Relaxed structures from a DFT study of a Ga dangling bond (backed by three N) near the interface of Si3N4 on the polar faces of GaN

They can include metastable forms and reference structures, such as a clean host or a free molecule. Learned potentials proposed many of the starting structures, and made any amorphous part.

A periodic cell (Ga150H41N292Si100, net moment 1 μB), relaxed in HSE06:
583
Lattice="11.0371 11.4701 0 -11.9201 11.4701 0 -0.2932 -0.2245 23.9293" pbc="T T T"
H -4.231 10.301 0.023
H 7.251 10.301 0.025
N -1.758 12.701 0.445
N 9.721 12.701 0.446
N 0.031 6.629 0.537
N -0.411 18.1 0.539
N -2.294 4.405 0.683
N -2.737 15.875 0.683
N 0.763 3.566 0.832
N 2.167 8.858 0.838
N -0.939 9.637 0.791
N -7.174 11.088 0.775
N 4.305 11.088 0.776
N -4.925 13.435 0.817
N 6.554 13.436 0.818
N -8.08 14.184 0.835
N 3.399 14.184 0.837
N 0.321 15.037 0.834
N -5.788 16.451 0.759
N 5.691 16.451 0.761
N 1.725 20.329 0.84
N -1.381 21.107 0.793
N 3.057 5.777 0.884
N -3.172 7.358 0.928
N -6.212 8.079 0.901
N 5.267 8.079 0.901
N -10.234 11.903 0.862
N 1.246 11.903 0.861
N 2.615 17.248 0.885
N -3.614 18.829 0.93
N -4.06 10.402 1.011
N 7.42 10.403 1.012
Ga -2.247 10.972 1.32
Ga 9.233 10.973 1.323
Ga -3.18 13.97 1.253
Ga 8.299 13.97 1.254
Ga 0.404 1.682 1.362
Ga -0.526 4.875 1.413
Ga 4.755 6.262 1.417
Ga 1.781 7.03 1.366
Ga -1.343 7.84 1.351
Ga 0.842 10.183 1.396
Ga -0.037 13.152 1.361
Ga -6.228 14.644 1.409
Ga 5.251 14.644 1.41
Ga -0.968 16.346 1.414
Ga 4.313 17.732 1.418
Ga 1.339 18.501 1.368
Ga -1.784 19.311 1.353
Ga 0.4 21.654 1.398
Ga 2.583 4.083 1.465
Ga -3.632 5.562 1.456
Ga -7.561 9.339 1.496
Ga 3.918 9.338 1.495
Ga -5.39 11.74 1.45
Ga 6.09 11.741 1.451
Ga -8.543 12.372 1.454
Ga 2.936 12.372 1.454
Ga 2.142 15.553 1.466
Ga -4.074 17.032 1.456
Ga -4.478 8.615 1.564
Ga 7.001 8.616 1.565
N 0.355 1.744 3.34
N -0.511 4.834 3.336
N -1.372 7.847 3.313
N -2.259 10.939 3.3
N 9.221 10.94 3.303
N -0.086 13.214 3.339
N -3.122 13.977 3.271
N 8.358 13.976 3.272
N -0.952 16.304 3.336
N -1.813 19.318 3.316
N 2.57 4.001 3.408
N -3.602 5.55 3.378
N 4.818 6.318 3.387
N 1.691 7.091 3.352
N -7.568 9.366 3.415
N 3.911 9.365 3.414
N 0.815 10.124 3.367
N -5.387 11.666 3.403
N 6.093 11.666 3.405
N -8.443 12.419 3.406
N 3.036 12.419 3.406
N -6.266 14.733 3.369
N 5.213 14.733 3.371
N 2.129 15.471 3.409
N -4.044 17.021 3.378
N 4.376 17.788 3.388
N 1.25 18.562 3.355
N 0.373 21.594 3.37
N -4.475 8.613 3.467
N 7.005 8.614 3.468
Ga 0.803 3.511 3.999
Ga -2.266 4.269 3.982
Ga 3.025 5.807 3.978
Ga -0.051 6.602 4.016
Ga -3.126 7.335 4.018
Ga 2.123 8.862 4.023
Ga -0.948 9.647 3.978
Ga -4.022 10.428 4.01
Ga 7.458 10.429 4.012
Ga -10.237 11.924 3.988
Ga 1.242 11.923 3.985
Ga -1.828 12.708 3.993
Ga 9.651 12.709 3.996
Ga -4.907 13.467 3.956
Ga 6.573 13.467 3.958
Ga -8.018 14.205 4.029
Ga 3.461 14.205 4.029
Ga 0.361 14.981 3.998
Ga -2.708 15.74 3.981
Ga -5.816 16.501 4.021
Ga 5.662 16.501 4.022
Ga 2.583 17.277 3.98
Ga -0.493 18.072 4.018
Ga -3.568 18.805 4.019
Ga 1.681 20.333 4.026
Ga -1.389 21.118 3.982
Ga -6.249 8.084 4.06
Ga 5.231 8.084 4.06
Ga -7.134 11.159 4.059
Ga 4.346 11.158 4.059
N -2.263 4.275 5.934
N 3.024 5.807 5.945
N -0.95 9.648 5.937
N -4.912 13.458 5.93
N 6.569 13.458 5.932
N -2.704 15.746 5.933
N 2.581 17.276 5.947
N -1.391 21.119 5.942
N -1.383 1.224 5.96
N 0.81 3.512 5.955
N -5.362 5.033 5.963
N -0.065 6.584 5.962
N -3.134 7.344 5.959
N -6.251 8.096 5.994
N 5.229 8.097 5.993
N -9.348 8.876 5.974
N 2.132 8.876 5.971
N -4.024 10.414 5.961
N 7.458 10.415 5.964
N -7.135 11.16 6.003
N 4.345 11.16 6.002
N -10.231 11.929 5.962
N 1.248 11.928 5.96
N -1.826 12.694 5.957
N -8.016 14.213 5.979
N 3.463 14.213 5.979
N 0.368 14.982 5.954
N -5.803 16.503 5.962
N -0.507 18.053 5.965
N -3.575 18.815 5.96
Ga 0.382 1.733 6.626
Ga -2.713 2.493 6.59
Ga 2.579 4.025 6.597
Ga -0.499 4.79 6.59
Ga -3.593 5.553 6.566
Ga -6.694 6.3 6.6
Ga 4.785 6.3 6.599
Ga 1.714 7.085 6.593
Ga -1.375 7.878 6.602
Ga -4.474 8.625 6.578
Ga 7.006 8.626 6.58
Ga -7.583 9.371 6.615
Ga 3.896 9.371 6.613
Ga -10.668 10.154 6.624
Ga 0.81 10.152 6.619
Ga -2.262 10.912 6.611
Ga 9.218 10.914 6.617
Ga -5.359 11.68 6.6
Ga 6.121 11.68 6.601
Ga -8.474 12.436 6.624
Ga 3.006 12.436 6.622
Ga -0.06 13.202 6.622
Ga -3.156 13.964 6.585
Ga -6.245 14.714 6.591
Ga 5.234 14.714 6.593
Ga 2.137 15.495 6.599
Ga -0.94 16.259 6.592
Ga -4.034 17.023 6.565
Ga 1.272 18.556 6.595
Ga -1.816 19.348 6.604
N -2.714 2.496 8.545
N -0.488 4.794 8.541
N -3.598 5.566 8.503
N -6.69 6.289 8.548
N 4.791 6.29 8.546
N 1.718 7.089 8.535
N -4.482 8.627 8.522
N 7 8.63 8.524
N -3.161 13.968 8.538
N -6.251 14.708 8.543
N 5.228 14.707 8.544
N -0.927 16.261 8.543
N -4.038 17.036 8.502
N 1.276 18.56 8.538
N 0.392 1.731 8.6
N 2.581 4.022 8.555
N -1.37 7.906 8.551
N -7.586 9.357 8.555
N 3.894 9.357 8.553
N 0.817 10.149 8.59
N -10.661 10.152 8.598
N -2.264 10.91 8.571
N 9.219 10.914 8.58
N -5.372 11.665 8.562
N 6.11 11.666 8.563
N -8.474 12.438 8.582
N 3.007 12.437 8.577
N -0.052 13.199 8.595
N 2.137 15.49 8.557
N -1.81 19.375 8.554
Ga -2.272 4.302 9.131
Ga -0.053 6.603 9.139
Ga -3.144 7.355 9.122
Ga -6.244 8.082 9.142
Ga 5.237 8.083 9.142
Ga -2.714 15.771 9.129
Ga -0.494 18.071 9.14
Ga -3.584 18.825 9.123
Ga -1.383 1.231 9.209
Ga 0.836 3.521 9.236
Ga -5.35 5.017 9.158
Ga 3.016 5.802 9.199
Ga -9.344 8.861 9.225
Ga 2.135 8.86 9.22
Ga -4.035 10.398 9.189
Ga 7.447 10.4 9.194
Ga -7.159 11.142 9.179
Ga 4.322 11.142 9.177
Ga -1.833 12.699 9.193
Ga -4.926 13.45 9.188
Ga 6.555 13.45 9.191
Ga -8.021 14.223 9.216
Ga 3.458 14.221 9.215
Ga 0.394 14.985 9.239
Ga -5.79 16.488 9.157
Ga 2.573 17.271 9.2
Ga -0.932 9.68 9.283
Ga -10.214 11.917 9.291
Ga 1.267 11.913 9.28
Ga -1.372 21.149 9.288
N -3.134 7.376 11.037
N -3.575 18.846 11.038
N -2.278 4.34 11.055
N -5.335 4.982 11.109
N 3.011 5.808 11.144
N -0.06 6.64 11.058
N -6.232 8.044 11.08
N 5.25 8.047 11.079
N -7.197 11.09 11.116
N 4.284 11.09 11.113
N -1.855 12.713 11.134
N -2.719 15.809 11.053
N -5.775 16.454 11.108
N 2.565 17.272 11.146
N -0.5 18.102 11.06
N -1.402 1.246 11.162
N 0.836 3.549 11.227
N -9.333 8.832 11.182
N 2.147 8.834 11.178
N -4.047 10.392 11.159
N 7.436 10.395 11.165
N -4.925 13.431 11.156
N 6.555 13.431 11.159
N -8.02 14.228 11.171
N 3.457 14.226 11.17
N 0.389 14.998 11.235
N -0.924 9.743 11.318
N -10.197 11.897 11.286
N 1.279 11.896 11.26
N -1.364 21.207 11.321
Ga -2.702 2.565 11.702
Ga -0.516 4.872 11.651
Ga -3.606 5.622 11.716
Ga -6.679 6.248 11.708
Ga 4.802 6.25 11.706
Ga -1.388 7.898 11.733
Ga -4.48 8.584 11.706
Ga 7.001 8.586 11.707
Ga 3.933 9.279 11.747
Ga -5.44 11.625 11.716
Ga 6.039 11.627 11.719
Ga -3.145 14.033 11.698
Ga -0.958 16.335 11.653
Ga -4.046 17.091 11.716
Ga -1.828 19.362 11.734
Ga 1.676 7.053 11.815
Ga -7.547 9.278 11.75
Ga -0.086 13.182 11.844
Ga -6.25 14.688 11.774
Ga 5.227 14.686 11.775
Ga 1.234 18.52 11.818
Ga 0.371 1.733 11.907
Ga 2.608 4.057 11.919
Ga -2.35 11.001 11.863
Ga 9.136 10.998 11.873
Ga -8.421 12.436 11.865
Ga 3.052 12.431 11.858
Ga 2.165 15.521 11.922
Ga -10.551 10.101 12.015
Ga 0.93 10.104 12.005
H 3.31 12.583 13.444
H -0.227 12.989 13.388
N -5.812 11.468 13.548
H -8.13 12.597 13.454
N -2.532 2.947 13.554
N -0.682 5.197 13.585
N -3.394 5.768 13.632
N -6.463 6.087 13.604
N 5.019 6.09 13.602
N -1.487 7.811 13.63
N -4.499 8.268 13.596
N 6.982 8.271 13.597
N 5.663 11.476 13.553
N -2.974 14.417 13.55
N -1.123 16.663 13.587
N -3.834 17.239 13.632
N -1.927 19.279 13.632
N 1.395 7.129 13.738
N -7.423 8.667 13.744
N 4.056 8.67 13.742
N 0.955 18.594 13.741
N 2.952 4.275 13.796
N 2.506 15.741 13.801
N -2.896 11.467 13.939
N 8.58 11.464 13.945
N -6.343 14.596 13.868
N 5.132 14.593 13.873
H -0.015 4.531 14
N -9.912 9.804 13.962
N 1.565 9.811 13.96
H -0.458 16 14.01
Si -2.322 4.569 14.078
H -7.215 9.599 14.129
H 4.264 9.603 14.126
H -5.374 14.846 14.093
H 6.101 14.845 14.095
Si -2.765 16.038 14.078
Si -3.081 7.408 14.151
Si -5.986 7.596 14.195
Si 5.494 7.599 14.194
Si -3.521 18.878 14.152
Si -0.223 6.832 14.263
Si -0.663 18.299 14.265
H 0.462 2.635 14.447
Si -7.366 16.108 14.357
Si 4.109 16.107 14.361
Si 2.38 8.333 14.48
H -2.157 10.973 14.488
H 9.316 10.968 14.496
H 0.012 14.12 14.464
Si 1.94 19.798 14.483
Si -4.52 11.178 14.622
Si 6.955 11.176 14.625
Si -6.326 12.796 14.571
Si 5.159 12.8 14.584
Si -3.085 13.183 14.714
Si 8.393 13.182 14.716
N 0.555 3.381 15.138
N 0.113 14.863 15.158
Si 2.177 3.902 15.261
Si -10.584 10.589 15.251
Si 0.897 10.592 15.256
N -4.667 12.841 15.281
N 6.814 12.841 15.288
Si 1.735 15.375 15.273
N -10.406 12.271 15.487
N 1.081 12.269 15.511
N -2.268 4.319 15.743
N -0.805 10.642 15.679
N -2.713 15.79 15.744
N -1.247 22.106 15.679
N -8.556 14.203 15.84
N 2.925 14.205 15.848
N -1.376 1.829 15.904
N -5.788 7.641 15.906
N 5.691 7.64 15.905
N -3.013 7.85 15.857
N -4.891 10.169 15.926
N 6.585 10.168 15.928
N -7.267 11.926 15.898
N 4.215 11.93 15.905
N -1.819 13.302 15.908
N -3.454 19.32 15.858
N -0.393 6.78 16.012
N -0.834 18.249 16.015
N -7.222 16.292 16.088
N 4.258 16.294 16.092
Si -0.86 3.451 16.163
N -8.676 8.036 16.173
N 2.802 8.035 16.169
Si -1.305 14.925 16.172
Si -0.101 0.794 16.279
Si -0.541 12.269 16.282
Si -8.904 12.64 16.269
Si 2.579 12.644 16.282
H -2.421 5.105 16.359
N 1.943 5.243 16.395
Si -4.444 8.582 16.437
Si 7.034 8.581 16.438
H -2.873 16.576 16.358
N 1.505 16.718 16.405
Si -1.675 7.576 16.896
Si -7.103 7.922 16.901
Si 4.374 7.921 16.899
N -10.186 10.031 16.894
N 1.288 10.021 16.895
Si -6.208 10.861 16.915
Si 5.27 10.86 16.919
Si -2.116 19.045 16.898
Si -7.393 14.8 16.979
Si 4.088 14.804 16.985
Si 0.49 5.744 17.15
H -5.515 13.509 17.06
H 5.966 13.512 17.065
Si 3.438 5.385 17.199
Si 3 16.857 17.206
Si 0.048 17.214 17.155
Si -0.364 10.192 17.298
Si -0.802 21.661 17.299
N -7.233 9.572 17.522
N 4.243 9.57 17.522
N -0.407 4.203 17.606
Si -8.966 9.161 17.596
Si 2.51 9.156 17.597
N -0.853 15.678 17.614
N -6.241 13.813 17.714
N 5.241 13.816 17.719
H -4.668 6.045 17.842
H -5.11 17.516 17.844
N -1.177 8.907 17.936
N -9.34 12.82 17.915
N 2.146 12.821 17.927
N -1.614 20.376 17.937
N -0.145 0.307 18
N -0.585 11.778 18.003
N -2.077 6.423 18.088
N 4.057 6.69 18.098
N -2.52 17.896 18.091
N 3.62 18.163 18.102
N 3.493 3.994 18.198
N -4.396 8.763 18.151
N 7.083 8.763 18.152
N -5.079 11.584 18.172
N 6.4 11.584 18.174
N 3.056 15.467 18.206
H -9.875 12.076 18.333
H 1.596 12.083 18.336
N 0.604 6.74 18.582
N 0.161 18.211 18.587
H -3.181 13.608 18.684
H 8.295 13.608 18.685
Si -3.548 5.986 18.796
Si -3.99 17.457 18.799
Si -4.113 10.356 18.875
Si 7.366 10.355 18.877
Si -9.247 14.189 18.934
Si 2.235 14.193 18.942
Si -1.415 3.884 19.045
N -1.826 2.203 19.116
Si -6.024 12.742 19.149
N -2.268 13.674 19.121
Si -1.858 15.355 19.051
Si 5.457 12.742 19.152
N -3.121 4.421 19.338
N -9.369 8.841 19.33
N 2.109 8.84 19.331
N -3.563 15.892 19.34
Si -1.112 0.679 19.418
Si -0.91 6.507 19.373
Si -1.554 12.149 19.42
Si -1.352 17.978 19.376
N -2.502 10.668 19.496
N 8.977 10.667 19.495
Si -1.371 9.292 19.635
Si -1.812 20.762 19.636
Si -4.976 8.119 19.715
Si 6.502 8.118 19.716
Si 4.275 6.27 19.818
Si 3.835 17.741 19.822
Si 1.603 7.258 19.932
Si 1.162 18.73 19.934
N 1.306 3.023 19.967
N -6.941 11.393 19.951
N 4.537 11.395 19.953
N 0.864 14.496 19.97
N -0.545 4.97 20.07
N -8.096 13.749 20.108
N 3.382 13.753 20.118
N -0.988 16.442 20.076
N -3.98 6.854 20.246
N -6.494 16.366 20.173
N 4.986 16.367 20.177
N -4.422 18.324 20.248
N 2.564 5.854 20.267
N -1.582 7.767 20.315
N -6.582 7.919 20.268
N 4.895 7.918 20.265
N -4.838 9.748 20.314
N 6.641 9.747 20.316
N 2.123 17.327 20.269
N -2.025 19.239 20.317
Si -4.367 4.041 20.437
N -5.521 13.944 20.359
N 5.959 13.944 20.363
Si -4.809 15.51 20.436
N -9.78 11.784 20.5
N 1.699 11.784 20.505
Si 1.128 4.652 20.609
N -0.026 9.885 20.583
Si -9.759 10.058 20.572
Si 1.719 10.057 20.572
Si 0.686 16.124 20.612
N -0.467 21.355 20.583
Si -6.694 9.734 20.798
Si 4.783 9.734 20.799
Si -8.145 12.192 20.798
Si 3.333 12.193 20.801
Si -7.024 14.826 20.752
Si 4.457 14.827 20.757
N -0.487 0.93 21.136
Si 1.133 1.595 21.052
H -0.383 10.697 21.099
N -0.928 12.4 21.138
Si 0.692 13.066 21.054
H -0.824 22.167 21.099
Si -2.786 7.366 21.466
N 0.695 7.355 21.544
H 0.15 8.215 21.494
Si -3.229 18.837 21.469
N 0.254 18.827 21.546
H -0.292 19.686 21.496
N -8.337 9.883 21.665
N 3.142 9.883 21.666
Si -4.215 10.085 21.913
Si 7.263 10.085 21.914
N -4.114 4.297 22.174
N -3.547 11.742 22.153
N 7.931 11.741 22.153
N -4.557 15.766 22.173
N 0.773 4.823 22.318
N -3.279 8.734 22.319
N 8.199 8.735 22.322
N 0.332 16.295 22.321
N -1.933 6.02 22.358
N -5.946 10.142 22.398
N 5.531 10.141 22.398
N -7.403 15.095 22.409
N 4.078 15.096 22.414
N -2.376 17.491 22.36
Si -1.67 1.251 22.506
N 1.676 2.296 22.536
N -1.356 3.026 22.525
H -4.35 12.284 22.487
H 7.129 12.285 22.486
N -7.846 12.402 22.472
N 3.633 12.402 22.475
Si -2.111 12.722 22.506
N 1.235 13.767 22.538
N -1.798 14.497 22.525
H -5.99 6.111 22.562
H 5.485 6.11 22.559
Si -0.167 6.229 22.64
Si -0.61 17.7 22.642
Si -2.508 4.39 22.837
Si -2.951 15.861 22.837
Si -6.135 16.184 22.937
Si 5.345 16.185 22.939
Si 0.38 3.347 23.04
Si -7.424 10.823 22.954
Si 4.055 10.822 22.955
Si -8.493 13.869 23.044
Si 2.987 13.87 23.045
Si -0.062 14.818 23.042
H 1.93 8.637 23.748
H -1.301 9.397 23.701
H 1.487 20.107 23.749
H -1.742 20.867 23.704
H -3.516 7.293 23.849
H -6.465 7.909 23.813
H 5.016 7.91 23.813
H -3.957 18.764 23.851
